Relaxed structures from a DFT study of an adatom of Pt on free-standing monolayer 1T-SnS2

They can include metastable forms and reference structures, such as a clean host or a free molecule. Learned potentials proposed many of the starting structures, and made any amorphous part.

A slab (PtS72Sn36, charge -2), relaxed in r2SCAN+rVV10:
109
Lattice="21.931 0 0 -10.9655 18.9928 0 0 0 19" pbc="T T F"
S 2.014 1.162 7.892
S 19.925 1.159 7.899
S 10.968 16.675 7.901
S -1.811 7.402 8.047
S 1.817 7.403 8.047
S 0.004 10.537 8.028
S -3.654 10.552 8.035
S 3.661 10.553 8.04
S -5.46 13.722 8.049
S -1.838 13.726 8.029
S 1.846 13.727 8.033
S -3.645 16.863 8.049
S 0.005 16.885 8.04
S 5.464 1.057 8.09
S 9.157 1.071 8.054
S 12.782 1.07 8.057
S 16.474 1.055 8.097
S 3.649 4.202 8.089
S 7.303 4.215 8.069
S 10.969 4.198 8.055
S 14.634 4.214 8.071
S 18.288 4.201 8.092
S 0.003 4.256 8.08
S 5.507 7.394 8.054
S 9.121 7.4 8.055
S 12.816 7.399 8.055
S 16.43 7.392 8.052
S 7.319 10.534 8.058
S 14.617 10.532 8.054
S 10.967 10.566 8.073
S 5.466 13.723 8.057
S 9.152 13.738 8.099
S 12.783 13.736 8.094
S -7.277 16.865 8.082
S 3.653 16.863 8.057
S 7.283 16.865 8.09
Sn 0.006 0.003 8.606
Sn 10.969 0.001 9.518
Sn 9.141 3.168 9.53
Sn 12.796 3.168 9.532
Sn 7.315 6.331 9.53
Sn 10.968 6.332 9.523
Sn 14.622 6.331 9.529
Sn -3.655 6.351 9.536
Sn 0.003 6.365 9.535
Sn 3.661 6.351 9.536
Sn -5.48 9.497 9.514
Sn -1.826 9.505 9.503
Sn 1.832 9.505 9.505
Sn 5.486 9.497 9.518
Sn 9.143 9.496 9.533
Sn 12.794 9.496 9.531
Sn -7.292 12.651 9.539
Sn -3.646 12.658 9.504
Sn 0.003 12.663 9.494
Sn 3.652 12.658 9.511
Sn 7.298 12.651 9.546
Sn -5.451 15.812 9.538
Sn -1.817 15.825 9.506
Sn 1.823 15.825 9.511
Sn 5.457 15.811 9.548
Sn -3.634 18.987 9.537
Sn 3.64 18.986 9.545
Sn -1.816 3.217 9.586
Sn 1.822 3.218 9.584
Sn 5.483 3.165 9.558
Sn 16.454 3.164 9.562
Sn 10.968 12.666 9.564
Sn -9.087 15.81 9.588
Sn 9.092 15.81 9.595
Sn -7.266 18.96 9.585
Sn 7.272 18.96 9.594
S 3.639 2.101 11.014
S 7.322 2.13 11.01
S 10.968 2.11 10.994
S 14.615 2.131 11.015
S 18.298 2.102 11.02
S 5.506 5.274 11.01
S 9.125 5.268 10.998
S 12.811 5.268 10.999
S 16.431 5.276 11.011
S -1.82 5.351 11.024
S 1.826 5.351 11.023
S 7.312 8.442 10.994
S 14.626 8.443 10.991
S -3.655 8.48 10.988
S 0.002 8.475 10.984
S 3.661 8.479 10.99
S 10.969 8.459 11
S -5.448 11.585 10.989
S -1.835 11.601 10.971
S 1.839 11.601 10.975
S 5.453 11.584 10.995
S 9.154 11.59 11.016
S 12.785 11.59 11.013
S -7.24 14.74 11.026
S 7.246 14.739 11.035
S -3.624 14.756 10.985
S 0.001 14.783 10.975
S 3.628 14.755 10.993
S 10.97 14.794 11.021
S -5.418 17.898 11.025
S -1.791 17.922 10.991
S 1.794 17.922 10.995
S 5.423 17.898 11.034
Pt 0.001 0 11.098
S 0.004 2.307 11.099
S -8.964 17.842 11.1
S 8.97 17.841 11.108

A slab (PtS72Sn36, charge -2, net moment 2 μB), relaxed in r2SCAN+rVV10:
109
Lattice="21.931 0 0 -10.9655 18.9928 0 0 0 19" pbc="T T F"
S 1.994 1.152 7.905
S 19.935 1.153 7.894
S 10.966 16.689 7.895
S -1.823 7.393 8.049
S 1.826 7.386 8.046
S -0.008 10.549 8.019
S 7.31 10.549 8.05
S -3.653 10.553 8.03
S 3.667 10.551 8.026
S -5.474 13.717 8.047
S -1.834 13.712 8.018
S 1.831 13.719 8.017
S 5.475 13.707 8.04
S -3.655 16.881 8.045
S 0.006 16.893 8.026
S 3.642 16.881 8.041
S 5.471 1.044 8.094
S 9.141 1.064 8.054
S 12.791 1.056 8.051
S 16.457 1.052 8.089
S 3.64 4.216 8.094
S 7.311 4.22 8.07
S 10.958 4.22 8.058
S 14.64 4.22 8.07
S 18.28 4.217 8.092
S 0.008 4.254 8.084
S 5.492 7.384 8.054
S 9.134 7.38 8.057
S 12.801 7.39 8.06
S 16.439 7.375 8.054
S 14.607 10.549 8.053
S 10.975 10.568 8.069
S 9.139 13.727 8.088
S 12.793 13.723 8.091
S -7.278 16.873 8.083
S 7.285 16.868 8.069
Sn 21.926 -0.001 8.618
Sn 10.965 0 9.512
Sn 9.139 3.168 9.533
Sn 12.792 3.167 9.533
Sn 7.313 6.331 9.533
Sn 10.965 6.331 9.528
Sn 14.618 6.329 9.534
Sn -3.659 6.35 9.538
Sn 0.002 6.364 9.537
Sn 3.659 6.351 9.538
Sn -5.484 9.496 9.513
Sn -1.829 9.504 9.498
Sn 1.83 9.505 9.496
Sn 5.482 9.496 9.511
Sn 9.139 9.495 9.531
Sn 12.79 9.495 9.532
Sn -7.295 12.649 9.536
Sn 7.292 12.647 9.532
Sn -3.649 12.657 9.497
Sn 0 12.662 9.481
Sn 3.648 12.656 9.494
Sn -5.454 15.813 9.536
Sn -1.819 15.825 9.496
Sn 1.819 15.824 9.494
Sn 5.451 15.809 9.529
Sn -3.635 18.986 9.538
Sn 3.633 18.984 9.534
Sn -1.82 3.218 9.588
Sn 1.821 3.218 9.594
Sn 5.484 3.166 9.561
Sn 16.449 3.163 9.559
Sn 10.964 12.664 9.558
Sn -9.089 15.808 9.587
Sn 9.083 15.805 9.578
Sn -7.267 18.961 9.594
Sn 7.262 18.956 9.579
S 3.633 2.098 11.022
S 7.326 2.109 11.013
S 10.957 2.099 10.995
S 14.619 2.106 11.011
S 18.29 2.094 11.013
S 5.49 5.29 11.012
S 9.134 5.274 11.001
S 12.794 5.282 11.003
S 16.439 5.279 11.011
S -1.834 5.356 11.023
S 1.837 5.353 11.026
S 7.297 8.44 10.993
S 10.972 8.44 11.002
S 14.615 8.439 10.994
S -3.651 8.467 10.987
S -0.008 8.474 10.981
S 3.662 8.467 10.986
S -5.458 11.597 10.986
S -1.827 11.607 10.961
S 1.823 11.615 10.962
S 5.458 11.587 10.982
S 9.133 11.607 11.01
S 12.791 11.598 11.009
S -7.243 14.726 11.022
S -3.631 14.749 10.98
S 3.615 14.749 10.977
S 7.247 14.72 11.018
S 0.005 14.764 10.962
S 10.959 14.793 11.012
S -5.41 17.906 11.025
S -1.802 17.931 10.986
S 1.798 17.925 10.983
S 5.406 17.908 11.019
Pt 0.003 0 11.104
S 0.002 2.309 11.106
S -8.964 17.839 11.106
S 8.969 17.84 11.085

A slab (PtS72Sn36, charge -2), relaxed in r2SCAN+rVV10:
109
Lattice="21.931 0 0 -10.9655 18.9928 0 0 0 19" pbc="T T F"
S 5.48 13.684 7.746
S 3.623 16.898 7.74
S 7.317 16.885 7.749
S 9.122 1.065 7.811
S 12.784 1.05 7.767
S 16.443 1.074 7.793
S 20.054 1.131 7.815
S 7.305 4.222 7.843
S 10.943 4.238 7.798
S 14.65 4.241 7.804
S -1.814 7.387 7.839
S 1.822 7.365 7.833
S 5.482 7.375 7.812
S 9.138 7.368 7.803
S 12.799 7.397 7.81
S 16.455 7.373 7.818
S -3.639 10.568 7.806
S -0.019 10.559 7.787
S 3.668 10.553 7.767
S 7.301 10.554 7.778
S 10.993 10.576 7.819
S 14.606 10.575 7.827
S -1.837 13.705 7.792
S 1.817 13.714 7.753
S 9.15 13.707 7.808
S 11.003 16.804 7.825
S -3.682 16.892 7.842
S 0.001 16.897 7.767
S 5.446 1.025 7.928
S 1.882 1.085 7.937
S 0.03 4.234 7.943
S 3.612 4.21 7.923
S 18.282 4.236 7.872
S -5.482 13.736 7.853
S 12.805 13.72 7.891
S -7.287 16.906 7.958
Sn 10.854 18.933 8.974
Sn 10.967 0.005 9.245
Sn 14.598 -0.001 9.231
Sn 5.484 9.501 9.25
Sn 7.295 12.649 9.244
Sn 0 12.666 9.241
Sn 3.65 12.662 9.219
Sn 1.821 15.828 9.216
Sn 5.461 15.818 9.206
Sn 7.331 0.004 9.321
Sn 9.142 3.174 9.287
Sn 12.793 3.174 9.257
Sn 16.444 3.175 9.299
Sn 7.315 6.336 9.29
Sn 10.969 6.337 9.272
Sn 14.621 6.338 9.282
Sn -3.657 6.36 9.311
Sn 0.011 6.356 9.35
Sn 3.666 6.353 9.316
Sn -5.478 9.504 9.284
Sn -1.826 9.507 9.275
Sn 1.832 9.506 9.259
Sn 9.141 9.498 9.27
Sn 12.795 9.5 9.292
Sn -7.29 12.652 9.327
Sn -3.649 12.664 9.283
Sn 10.967 12.659 9.317
Sn -1.82 15.832 9.265
Sn 9.082 15.79 9.284
Sn 7.247 18.968 9.273
Sn -1.844 3.228 9.438
Sn 5.488 3.173 9.372
Sn -5.458 15.829 9.365
Sn 1.828 3.205 9.483
Sn -9.096 15.788 9.453
Sn -7.279 18.98 9.491
S 10.968 2.101 10.729
S 14.621 2.091 10.726
S 9.155 5.288 10.749
S 12.792 5.296 10.739
S 10.98 8.432 10.747
S 3.69 8.482 10.742
S 7.298 8.451 10.736
S -1.811 11.617 10.735
S 1.835 11.641 10.708
S 5.47 11.611 10.705
S 9.117 11.622 10.742
S 7.268 14.729 10.718
S 0.032 14.767 10.71
S 3.627 14.761 10.683
S 1.824 17.933 10.698
S 5.419 17.932 10.709
S 9.029 17.882 10.678
S -1.776 17.955 10.745
S 7.377 2.113 10.794
S 18.208 2.059 10.785
S 5.512 5.337 10.794
S 16.434 5.286 10.764
S -1.864 5.404 10.837
S 1.879 5.404 10.845
S 14.605 8.433 10.755
S -3.646 8.467 10.76
S -0.007 8.484 10.763
S -5.458 11.605 10.769
S 12.792 11.592 10.779
S 10.882 14.747 10.801
S -3.622 14.75 10.774
S 3.69 2.136 10.905
S -7.221 14.683 10.853
S -5.349 17.928 10.854
S -0.013 2.536 11.149
S -8.781 17.723 11.158
Pt 0.736 0.431 11.26

A slab (PtS72Sn36, charge +1, net moment 1 μB), relaxed in HSE06:
109
Lattice="21.9573 0 0 -10.9787 19.0156 0 0 0 19" pbc="T T F"
S 1.987 1.145 7.92
S 19.978 1.15 7.89
S 10.988 16.725 7.901
S 18.27 4.241 8.036
S -1.828 7.408 8.03
S 16.448 7.394 8.031
S 14.627 10.55 8.033
S -3.657 10.566 8.021
S 0.016 10.574 8.046
S -5.478 13.729 8.033
S -1.813 13.742 8.046
S 12.808 13.707 8.045
S 5.471 1.041 8.117
S 16.465 1.045 8.094
S 9.141 1.056 8.091
S 12.808 1.054 8.091
S 0.003 4.24 8.074
S 3.637 4.217 8.116
S 7.298 4.214 8.096
S 10.961 4.218 8.083
S 14.617 4.22 8.061
S 1.837 7.401 8.07
S 5.486 7.389 8.091
S 9.133 7.385 8.083
S 12.79 7.386 8.06
S 3.673 10.574 8.08
S 7.318 10.567 8.093
S 10.963 10.553 8.065
S 1.851 13.745 8.078
S 5.503 13.748 8.112
S 9.139 13.742 8.103
S -7.307 16.897 8.081
S -3.652 16.906 8.072
S 0.014 16.91 8.079
S 3.678 16.906 8.11
S 7.333 16.909 8.136
Sn 21.954 0 8.578
Sn 10.978 -0.002 9.54
Sn 9.138 3.166 9.545
Sn 12.791 3.17 9.534
Sn 16.436 3.185 9.512
Sn -1.877 3.274 9.498
Sn 7.311 6.332 9.544
Sn 10.966 6.332 9.528
Sn 14.622 6.341 9.506
Sn -3.681 6.383 9.482
Sn -0.01 6.388 9.511
Sn 3.659 6.359 9.545
Sn -5.489 9.508 9.478
Sn -1.83 9.525 9.478
Sn 1.832 9.524 9.514
Sn 5.488 9.508 9.54
Sn 9.141 9.494 9.534
Sn 12.802 9.494 9.507
Sn -7.29 12.636 9.486
Sn 10.976 12.645 9.518
Sn -3.644 12.668 9.479
Sn 0.007 12.681 9.504
Sn 3.659 12.678 9.543
Sn -9.079 15.754 9.513
Sn -5.45 15.813 9.516
Sn -1.814 15.84 9.514
Sn 1.83 15.846 9.542
Sn -3.641 19.004 9.546
Sn 14.62 0 9.557
Sn 18.256 0 9.57
Sn 1.806 3.23 9.584
Sn 5.482 3.166 9.555
Sn 7.311 12.663 9.561
Sn 5.474 15.838 9.585
Sn 9.129 15.817 9.581
Sn -7.275 18.965 9.588
S 18.314 2.132 10.943
S 16.467 5.294 10.946
S -1.869 5.36 10.95
S -3.667 8.474 10.933
S 14.642 8.454 10.946
S -5.472 11.6 10.935
S -1.829 11.62 10.941
S 3.591 2.074 10.992
S 7.3 2.101 11
S 10.97 2.11 10.991
S 14.638 2.123 10.985
S 1.811 5.334 11
S 5.469 5.272 10.999
S 9.139 5.278 10.99
S 12.805 5.285 10.973
S 7.312 8.446 10.991
S 10.979 8.448 10.973
S -0.012 8.479 10.956
S 3.651 8.465 10.986
S 1.823 11.624 10.974
S 5.484 11.617 11.001
S 9.158 11.616 10.989
S 12.818 11.614 10.951
S -7.266 14.712 10.957
S -3.639 14.765 10.959
S 0 14.782 10.974
S 3.649 14.785 11.011
S 7.315 14.783 11.03
S 11.004 14.798 10.955
S -5.449 17.918 11.004
S -1.82 17.945 10.987
S 1.824 17.957 11
S 5.48 17.962 11.026
S 9.136 17.962 11.016
Pt 0.208 0.108 11.088
S -0.13 2.37 11.086
S -8.968 17.713 11.11

A slab (PtS72Sn36), relaxed in HSE06:
109
Lattice="21.9573 0 0 -10.9787 19.0156 0 0 0 19" pbc="T T F"
S 1.987 1.148 7.908
S 19.979 1.145 7.904
S 10.981 16.73 7.904
S -3.659 10.565 8.039
S 0.003 10.567 8.035
S 3.665 10.563 8.042
S -1.825 13.735 8.035
S 1.83 13.734 8.034
S 0.001 16.908 8.042
S 5.487 1.049 8.102
S 16.477 1.047 8.095
S 9.147 1.063 8.068
S 12.812 1.062 8.062
S 3.652 4.228 8.103
S 7.312 4.221 8.082
S 10.979 4.226 8.069
S 14.65 4.221 8.073
S 18.312 4.227 8.094
S 0.006 4.262 8.081
S -1.828 7.406 8.053
S 1.836 7.405 8.058
S 5.494 7.391 8.068
S 9.149 7.395 8.069
S 12.81 7.396 8.065
S 16.469 7.391 8.06
S 7.326 10.564 8.063
S 10.98 10.576 8.073
S 14.636 10.567 8.059
S -5.479 13.729 8.053
S 5.485 13.727 8.052
S 9.145 13.746 8.094
S 12.816 13.745 8.093
S -7.285 16.889 8.081
S -3.648 16.903 8.058
S 3.652 16.902 8.052
S 7.293 16.888 8.08
Sn 0.004 0.002 8.622
Sn 10.981 -0.001 9.507
Sn 9.151 3.172 9.525
Sn 12.812 3.172 9.52
Sn 16.474 3.168 9.54
Sn 7.322 6.339 9.526
Sn 10.981 6.34 9.515
Sn 14.64 6.339 9.517
Sn -3.658 6.362 9.522
Sn 0.002 6.374 9.523
Sn 3.663 6.363 9.531
Sn -5.484 9.511 9.501
Sn -1.828 9.519 9.491
Sn 1.833 9.518 9.494
Sn 5.49 9.51 9.507
Sn 9.153 9.509 9.52
Sn 12.81 9.51 9.517
Sn -7.298 12.667 9.521
Sn -3.649 12.673 9.49
Sn 0.002 12.678 9.48
Sn 3.654 12.673 9.49
Sn 7.303 12.665 9.521
Sn 10.981 12.683 9.54
Sn -5.457 15.83 9.523
Sn -1.819 15.844 9.493
Sn 1.823 15.844 9.49
Sn 5.461 15.83 9.518
Sn -3.637 19.007 9.53
Sn 3.641 19.007 9.521
Sn -1.816 3.224 9.565
Sn 1.822 3.225 9.574
Sn 5.489 3.169 9.55
Sn -9.094 15.831 9.565
Sn 9.096 15.829 9.572
Sn -7.274 18.981 9.574
Sn 7.278 18.979 9.572
S -1.822 11.625 10.94
S 1.827 11.626 10.941
S 0.003 14.785 10.94
S 3.64 2.101 10.983
S 7.328 2.112 10.982
S 10.983 2.112 10.965
S 14.636 2.112 10.974
S 18.322 2.102 10.975
S 5.493 5.29 10.983
S 9.155 5.286 10.972
S 12.81 5.285 10.967
S 16.47 5.289 10.972
S -1.843 5.36 10.986
S 1.845 5.362 10.992
S -3.662 8.476 10.956
S 0.001 8.485 10.955
S 3.665 8.477 10.962
S 7.32 8.456 10.966
S 10.982 8.451 10.967
S 14.643 8.454 10.959
S -5.469 11.607 10.956
S 5.474 11.609 10.958
S 9.147 11.619 10.974
S 12.816 11.619 10.972
S -7.258 14.74 10.986
S 7.259 14.739 10.986
S -3.63 14.774 10.955
S 3.634 14.775 10.952
S 10.981 14.817 10.975
S -5.412 17.932 10.992
S 5.415 17.932 10.986
S -1.804 17.951 10.962
S 1.812 17.952 10.958
Pt 0.001 0.001 11.096
S 0.001 2.319 11.054
S -8.97 17.857 11.054
S 8.974 17.858 11.054

A slab (PtS72Sn36, charge +2), relaxed in rev-vdW-DF2:
109
Lattice="22.0974 0 0 -11.0487 19.1369 0 0 0 19" pbc="T T F"
S 2.015 1.162 7.844
S 20.089 1.167 7.824
S 11.059 16.809 7.838
S 14.695 4.25 8.034
S 0.009 4.263 8.044
S 18.373 4.282 7.983
S 12.864 7.43 8.039
S 16.554 7.448 8.006
S -1.826 7.46 8.031
S -3.665 10.64 8.03
S 11.026 10.607 8.042
S 14.727 10.611 8.007
S -5.5 13.824 8.028
S 12.894 13.772 7.99
S -7.357 17.014 8.045
S 5.533 1.058 8.088
S 9.204 1.059 8.11
S 12.883 1.054 8.102
S 16.553 1.055 8.061
S 7.353 4.248 8.1
S 11.024 4.242 8.082
S 3.677 4.261 8.096
S 1.857 7.449 8.106
S 5.518 7.443 8.119
S 9.184 7.431 8.087
S 0.03 10.648 8.091
S 3.7 10.646 8.135
S 7.356 10.634 8.113
S -1.811 13.835 8.087
S 1.872 13.836 8.136
S 9.192 13.815 8.078
S -3.67 17.019 8.099
S 0.02 17.016 8.127
S 3.711 17.012 8.146
S 7.394 17.024 8.132
S 5.543 13.843 8.153
Sn 11.047 19.135 8.467
Sn 18.36 0.03 9.55
Sn 16.527 3.22 9.505
Sn -1.911 3.316 9.464
Sn -3.709 6.433 9.491
Sn 14.712 6.387 9.515
Sn 12.887 9.549 9.519
Sn -5.521 9.569 9.498
Sn -1.838 9.589 9.536
Sn -7.329 12.705 9.49
Sn -3.662 12.748 9.533
Sn 11.052 12.706 9.516
Sn -9.126 15.823 9.474
Sn -7.302 19.103 9.541
Sn 11.049 0.002 9.606
Sn 14.71 0.01 9.599
Sn 5.532 3.196 9.574
Sn 9.202 3.189 9.591
Sn 12.869 3.195 9.564
Sn 1.835 3.256 9.552
Sn -0.013 6.436 9.557
Sn 3.688 6.403 9.603
Sn 7.363 6.376 9.595
Sn 11.037 6.373 9.559
Sn 9.202 9.55 9.572
Sn 1.846 9.59 9.602
Sn 5.526 9.569 9.616
Sn 7.365 12.737 9.612
Sn 0.013 12.764 9.596
Sn 3.688 12.763 9.637
Sn -5.479 15.905 9.553
Sn -1.82 15.939 9.595
Sn 1.848 15.949 9.631
Sn 9.205 15.894 9.567
Sn -3.658 19.13 9.594
Sn 5.517 15.945 9.654
Pt 0.207 0.086 11.041
S 3.588 2.065 11.014
S 14.747 2.148 11.044
S 18.439 2.159 10.965
S 12.895 5.323 11.032
S 16.577 5.326 10.985
S -1.885 5.37 10.993
S -3.696 8.518 10.999
S 11.058 8.506 11.036
S 14.737 8.508 10.996
S -5.516 11.675 10.998
S -1.848 11.691 11.045
S 12.904 11.694 10.99
S -7.333 14.811 10.993
S 11.094 14.901 10.98
S 7.33 2.112 11.075
S 11.044 2.131 11.077
S -0.202 2.319 11.133
S 1.797 5.308 11.073
S 5.496 5.291 11.081
S 9.201 5.311 11.07
S -0.016 8.519 11.057
S 3.671 8.502 11.101
S 7.369 8.499 11.085
S 1.84 11.699 11.102
S 5.539 11.699 11.115
S 9.236 11.7 11.056
S -3.677 14.863 11.053
S 0.002 14.882 11.098
S 3.694 14.893 11.132
S 7.406 14.911 11.11
S -5.553 18.039 11.066
S -1.851 18.065 11.093
S 1.85 18.086 11.106
S 5.562 18.1 11.1
S 9.247 18.122 11.085
S -9.107 17.781 11.176

A slab (PtS72Sn36, charge +1, net moment 1 μB), relaxed in rev-vdW-DF2:
109
Lattice="22.0974 0 0 -11.0487 19.1369 0 0 0 19" pbc="T T F"
S 2.017 1.165 7.871
S 20.096 1.164 7.86
S 11.056 16.822 7.859
S 14.716 4.245 8.044
S 18.393 4.268 8.023
S 12.876 7.433 8.038
S 16.56 7.443 8.016
S -1.834 7.456 8.026
S -3.675 10.636 8.017
S 0.017 10.643 8.047
S 11.035 10.622 8.043
S 14.726 10.62 8.016
S -5.508 13.82 8.026
S -1.823 13.831 8.047
S 12.893 13.795 8.022
S 5.518 1.052 8.099
S 9.203 1.063 8.083
S 12.891 1.059 8.078
S 16.573 1.052 8.078
S 7.349 4.242 8.085
S 11.034 4.244 8.066
S 0.006 4.277 8.057
S 3.67 4.253 8.098
S 5.522 7.438 8.081
S 9.192 7.433 8.065
S 1.852 7.45 8.068
S 3.694 10.64 8.075
S 7.363 10.635 8.076
S 1.859 13.832 8.074
S 5.533 13.832 8.095
S 9.198 13.827 8.076
S -7.342 17.004 8.057
S -3.671 17.016 8.069
S 0.013 17.017 8.076
S 3.696 17.013 8.096
S 7.366 17.011 8.104
Sn 0.008 0.005 8.531
Sn 16.549 3.204 9.532
Sn -1.88 3.293 9.517
Sn -3.7 6.423 9.507
Sn -0.006 6.429 9.543
Sn 11.041 6.375 9.542
Sn 14.72 6.382 9.52
Sn -5.521 9.57 9.499
Sn -1.84 9.586 9.512
Sn 1.845 9.586 9.549
Sn 9.203 9.557 9.549
Sn 12.887 9.557 9.519
Sn -7.336 12.722 9.506
Sn 11.049 12.73 9.531
Sn -3.667 12.751 9.512
Sn 0.008 12.762 9.54
Sn -9.137 15.862 9.517
Sn -5.484 15.917 9.543
Sn 11.05 -0.001 9.567
Sn 14.715 0 9.577
Sn 5.522 3.188 9.58
Sn 9.202 3.189 9.567
Sn 12.878 3.192 9.551
Sn 1.83 3.253 9.588
Sn 3.686 6.403 9.574
Sn 7.362 6.375 9.566
Sn 5.525 9.57 9.565
Sn 7.358 12.744 9.576
Sn 3.683 12.759 9.57
Sn -1.825 15.942 9.55
Sn 1.842 15.947 9.571
Sn 5.508 15.938 9.599
Sn 9.183 15.915 9.58
Sn -7.316 19.095 9.589
Sn -3.661 19.128 9.575
Sn 7.326 19.132 9.582
S 3.622 2.091 11.042
S 11.047 2.127 11.048
S 14.737 2.138 11.038
S 18.441 2.142 10.998
S 9.205 5.315 11.044
S 12.891 5.321 11.022
S 16.575 5.327 11
S -1.877 5.391 11.01
S -3.692 8.527 10.994
S -0.009 8.532 11.025
S 7.365 8.504 11.046
S 11.054 8.504 11.021
S 14.737 8.509 10.996
S -5.511 11.676 10.994
S -1.842 11.695 11.01
S 1.838 11.699 11.042
S 9.22 11.694 11.037
S 12.901 11.691 10.999
S -7.319 14.816 11.009
S -3.665 14.863 11.025
S 0.002 14.879 11.042
S 11.076 14.899 10.997
Pt 0.164 0.095 11.072
S 7.353 2.117 11.059
S -0.114 2.366 11.141
S 5.51 5.31 11.059
S 1.826 5.363 11.06
S 3.679 8.519 11.052
S 5.524 11.691 11.059
S 3.676 14.88 11.069
S 7.36 14.874 11.077
S -9.057 17.855 11.141
S -5.492 18.037 11.061
S -1.832 18.063 11.053
S 1.838 18.075 11.061
S 5.513 18.073 11.078
S 9.179 18.056 11.078

A slab (PtS72Sn36), relaxed in rev-vdW-DF2:
109
Lattice="22.0974 0 0 -11.0487 19.1369 0 0 0 19" pbc="T T F"
S 2.007 1.159 7.88
S 20.091 1.158 7.881
S 11.048 16.821 7.879
S -3.685 10.63 8.042
S 0 10.634 8.036
S 3.686 10.631 8.042
S -1.839 13.82 8.036
S 1.84 13.82 8.036
S 0 17.013 8.042
S 5.524 1.056 8.09
S 9.205 1.068 8.064
S 12.892 1.068 8.064
S 16.574 1.055 8.091
S 7.358 4.248 8.078
S 14.74 4.248 8.077
S 0 4.296 8.073
S 3.677 4.256 8.091
S 11.049 4.253 8.07
S 18.421 4.256 8.09
S 5.528 7.438 8.064
S 9.208 7.442 8.07
S 12.891 7.443 8.07
S 16.57 7.438 8.064
S -1.845 7.452 8.055
S 1.846 7.451 8.055
S 7.372 10.631 8.064
S 11.049 10.641 8.077
S 14.726 10.631 8.064
S -5.518 13.813 8.054
S 5.519 13.813 8.055
S 9.201 13.826 8.091
S 12.897 13.825 8.09
S -7.327 16.989 8.071
S -3.672 17.01 8.055
S 3.673 17.01 8.055
S 7.329 16.99 8.073
Sn 0.001 0 8.574
Sn -5.521 9.57 9.54
Sn -1.842 9.579 9.527
Sn 1.842 9.579 9.527
Sn 5.522 9.57 9.54
Sn -3.674 12.752 9.527
Sn 0 12.758 9.516
Sn 3.675 12.753 9.528
Sn -1.832 15.943 9.527
Sn 1.833 15.943 9.527
Sn 0 19.134 9.54
Sn 5.521 3.188 9.578
Sn 9.207 3.191 9.557
Sn 12.89 3.191 9.556
Sn 16.576 3.188 9.576
Sn -1.835 3.251 9.592
Sn 1.836 3.251 9.593
Sn -3.684 6.403 9.559
Sn 0 6.416 9.555
Sn 3.685 6.403 9.56
Sn 7.367 6.378 9.557
Sn 11.049 6.379 9.553
Sn 14.731 6.378 9.556
Sn 9.209 9.568 9.557
Sn 12.889 9.569 9.557
Sn -7.345 12.745 9.559
Sn 7.346 12.745 9.56
Sn 11.049 12.762 9.577
Sn -9.151 15.922 9.591
Sn -5.491 15.929 9.554
Sn 5.493 15.929 9.554
Sn 9.151 15.922 9.594
Sn -7.315 19.101 9.591
Sn -3.661 19.127 9.559
Sn 3.661 19.127 9.559
Sn 7.316 19.101 9.594
S 3.659 2.112 11.043
S 7.371 2.122 11.045
S 11.049 2.123 11.034
S 14.727 2.123 11.045
S 18.438 2.113 11.043
S 5.524 5.322 11.045
S 9.21 5.317 11.039
S 12.888 5.317 11.039
S 16.574 5.322 11.045
S -3.687 8.527 11.028
S 0 8.537 11.024
S 3.687 8.528 11.029
S 7.363 8.507 11.034
S 11.049 8.503 11.039
S 14.735 8.508 11.034
S -5.507 11.68 11.028
S -1.836 11.698 11.01
S 1.836 11.698 11.01
S 5.507 11.68 11.029
S 9.202 11.693 11.045
S 12.896 11.693 11.045
S -3.655 14.868 11.024
S 0 14.878 11.01
S 3.656 14.869 11.024
S 11.049 14.912 11.042
S -1.82 18.066 11.029
S 1.821 18.066 11.029
Pt 0.001 0 11.094
S 0 2.314 11.121
S -1.853 5.394 11.055
S 1.853 5.395 11.055
S -7.303 14.835 11.054
S 7.303 14.836 11.055
S -9.044 17.98 11.119
S -5.45 18.044 11.055
S 5.45 18.044 11.055
S 9.047 17.981 11.12
